Relaxed structures: Immm CsS(101) on Pna21 CdP2(110)

3 cells of CsS(101) on 2 of CdP2(110), with [10-1] along [001]; the film is strained by +2.7% and +0.8% in the plane and −1.5% along its normal. The learned potential PET-MAD placed the film on the substrate, for up to three pairs of terminations. DFT then relaxed up to 6 Å on each side of the interface, with the rest of the substrate held and the rest of the film rigid, and the same atoms of each slab alone.

The interface (32 Cd, 30 Cs, 64 P and 30 S atoms), relaxed in r2SCAN+rVV10:
156
Lattice="-10.3401 0 0 -5.1701 -11.2949 0 0 0 51.2" pbc="T T F"
P -7.119 -1.714 6.712
P -1.949 -1.714 6.712
P -9.364 -7.501 6.777
P -4.194 -7.501 6.777
Cd -10.405 -5.302 6.752
Cd -5.235 -5.302 6.752
P -11.201 -8.751 6.986
P -6.031 -8.751 6.986
Cd -10.543 -11.141 7.236
Cd -5.373 -11.141 7.236
P -11.287 -3.29 7.786
P -6.117 -3.29 7.786
P -8.546 -1.048 8.286
P -3.376 -1.048 8.286
P -8.523 -7.077 8.771
P -3.353 -7.077 8.771
P -12.051 -8.532 8.967
P -6.881 -8.532 8.967
P -9.587 -2.748 9.109
P -4.417 -2.748 9.109
Cd -7.846 -4.659 9.209
Cd -2.676 -4.659 9.209
Cd -12.906 -10.723 10.085
Cd -7.736 -10.723 10.085
Cd -10.298 -7.583 10.591
Cd -5.128 -7.583 10.591
P -12.153 -4.303 11.615
P -6.983 -4.303 11.615
Cd -10.337 -2.466 11.552
Cd -5.167 -2.466 11.552
P -14.738 -9.841 11.674
P -9.568 -9.841 11.674
P -5.965 -0.077 11.875
P -0.795 -0.077 11.875
P -11.135 -6.028 12.433
P -5.965 -6.028 12.433
P -8.55 -3.642 13.009
P -3.38 -3.642 13.009
P -13.72 -9.593 13.567
P -8.55 -9.593 13.567
P -12.153 -11.124 13.768
P -6.983 -11.124 13.768
P -9.568 -5.367 13.828
P -4.398 -5.367 13.828
Cd -12.922 -7.204 13.891
Cd -7.752 -7.204 13.891
Cd -7.752 -2.074 14.841
Cd -2.582 -2.074 14.841
Cd -10.337 -10.18 15.345
Cd -5.167 -10.18 15.345
Cd -10.337 -5.05 16.296
Cd -5.167 -5.05 16.296
P -12.153 -6.887 16.359
P -6.983 -6.887 16.359
P -9.568 -1.131 16.418
P -4.398 -1.131 16.418
P -11.135 -2.661 16.619
P -5.965 -2.661 16.619
P -11.135 -8.612 17.177
P -5.965 -8.612 17.177
P -8.55 -6.226 17.754
P -3.38 -6.226 17.754
P -8.55 -0.882 18.311
P -3.38 -0.882 18.311
P -6.983 -2.413 18.512
P -1.813 -2.413 18.512
Cd -12.922 -9.788 18.635
Cd -7.752 -9.788 18.635
P -9.568 -7.951 18.572
P -4.398 -7.951 18.572
Cd -7.712 -4.677 19.621
Cd -2.585 -4.653 19.617
Cd -10.297 -1.537 20.095
Cd -5.168 -1.52 20.088
Cd -10.412 -7.595 21.002
Cd -5.194 -7.611 21.018
P -12.205 -9.461 21.097
P -6.992 -9.47 21.052
P -9.466 -3.721 21.235
P -4.341 -3.711 21.27
P -11.114 -5.19 21.385
P -5.945 -5.231 21.452
P -11.203 -11.212 21.878
P -5.937 -11.173 21.866
P -8.667 -8.911 22.387
P -13.805 -8.868 22.51
Cd -2.815 -1.109 22.799
P -8.577 -3.568 23.215
P -3.41 -3.518 23.238
Cd -7.809 -1.121 23.293
P -9.686 -10.561 23.356
P -14.867 -10.512 23.436
P -6.824 -4.894 23.421
P -11.933 -4.794 23.362
Cd -7.558 -7.281 23.876
Cd -12.957 -6.981 23.909
Cs -10.749 -1.999 25.435
S -7.426 -0.881 25.953
S -7.529 -10.358 26.311
S -7.443 -8.269 26.294
Cs -10.712 -9.387 26.443
S -12.837 -6.699 26.513
Cs -5.602 -5.437 26.667
Cs -9.589 -5.5 26.803
S -2.42 -4.632 26.793
S -7.684 -2.79 26.756
Cs -4.329 -1.849 26.75
Cs -14.682 -9.559 26.946
Cs -7.726 -9.414 29.553
Cs -12.925 -5.673 29.894
Cs -7.766 -1.854 29.852
S -14.947 -10.506 30.29
S -4.505 -8.379 30.274
S -9.776 -6.741 30.29
S -9.675 -4.614 30.274
S -4.606 -2.976 30.29
S -4.505 -0.849 30.274
Cs -11.77 -9.457 31.41
Cs -6.6 -5.692 31.41
Cs -1.43 -1.927 31.41
Cs -5.093 -9.426 33.53
Cs -10.263 -5.661 33.53
Cs -5.093 -1.896 33.53
S -12.36 -10.506 34.67
S -12.259 -8.379 34.653
S -7.19 -6.741 34.67
S -7.089 -4.614 34.653
S -2.02 -2.976 34.67
S -1.919 -0.849 34.653
Cs -9.184 -9.457 35.79
Cs -4.014 -5.692 35.79
Cs -9.184 -1.927 35.79
Cs -12.846 -9.426 37.91
Cs -7.676 -5.661 37.91
Cs -2.506 -1.896 37.91
S -9.774 -10.506 39.049
S -9.673 -8.379 39.032
S -4.604 -6.741 39.049
S -4.503 -4.614 39.032
S -9.774 -2.976 39.049
S -9.673 -0.849 39.032
Cs -6.581 -9.462 40.144
Cs -11.751 -5.697 40.144
Cs -6.581 -1.932 40.144
Cs -10.156 -9.444 42.321
Cs -4.986 -5.679 42.321
Cs -10.156 -1.914 42.321
S -7.025 -10.509 43.396
S -7.014 -8.388 43.394
S -12.196 -6.744 43.396
S -12.184 -4.623 43.394
S -7.025 -2.979 43.396
S -7.014 -0.858 43.394
Cs -14.311 -9.449 44.447
Cs -9.141 -5.684 44.447
Cs -3.971 -1.919 44.447

The strained slab of Immm CsS(101) alone (30 Cs and 30 S atoms), relaxed in r2SCAN+rVV10:
60
Lattice="-10.3401 0 0 -5.1701 -11.2949 0 0 0 33.6" pbc="T T F"
Cs -10.365 -9.457 7.09
Cs -5.198 -5.693 7.093
Cs -10.366 -1.928 7.097
S -7.284 -10.519 8.057
S -7.277 -8.4 8.051
S -12.457 -6.756 8.059
S -12.448 -4.636 8.051
S -7.285 -2.99 8.063
S -7.278 -0.869 8.056
Cs -14.478 -9.465 9.149
Cs -9.309 -5.701 9.148
Cs -4.138 -1.935 9.148
Cs -7.702 -9.448 11.331
Cs -12.872 -5.683 11.332
Cs -7.702 -1.918 11.336
S -14.945 -10.533 12.427
S -4.504 -8.405 12.41
S -9.775 -6.768 12.427
S -9.674 -4.64 12.41
S -4.604 -3.003 12.427
S -4.504 -0.875 12.41
Cs -11.769 -9.483 13.546
Cs -6.598 -5.718 13.546
Cs -1.428 -1.953 13.546
Cs -5.091 -9.453 15.667
Cs -10.261 -5.688 15.667
Cs -5.091 -1.923 15.667
S -12.358 -10.533 16.806
S -12.258 -8.405 16.789
S -7.188 -6.768 16.806
S -7.087 -4.64 16.789
S -2.018 -3.003 16.806
S -1.917 -0.875 16.789
Cs -9.182 -9.483 17.926
Cs -4.012 -5.718 17.926
Cs -9.182 -1.953 17.926
Cs -12.845 -9.453 20.046
Cs -7.675 -5.688 20.046
Cs -2.504 -1.923 20.046
S -9.772 -10.533 21.186
S -9.671 -8.405 21.169
S -4.602 -6.768 21.186
S -4.501 -4.64 21.169
S -9.772 -3.003 21.186
S -9.671 -0.875 21.169
Cs -6.579 -9.488 22.28
Cs -11.749 -5.723 22.28
Cs -6.579 -1.958 22.28
Cs -10.155 -9.47 24.457
Cs -4.985 -5.705 24.457
Cs -10.155 -1.94 24.457
S -7.024 -10.536 25.532
S -7.012 -8.414 25.53
S -12.194 -6.771 25.532
S -12.182 -4.649 25.53
S -7.024 -3.006 25.532
S -7.012 -0.884 25.53
Cs -14.31 -9.475 26.583
Cs -9.139 -5.71 26.583
Cs -3.969 -1.945 26.583
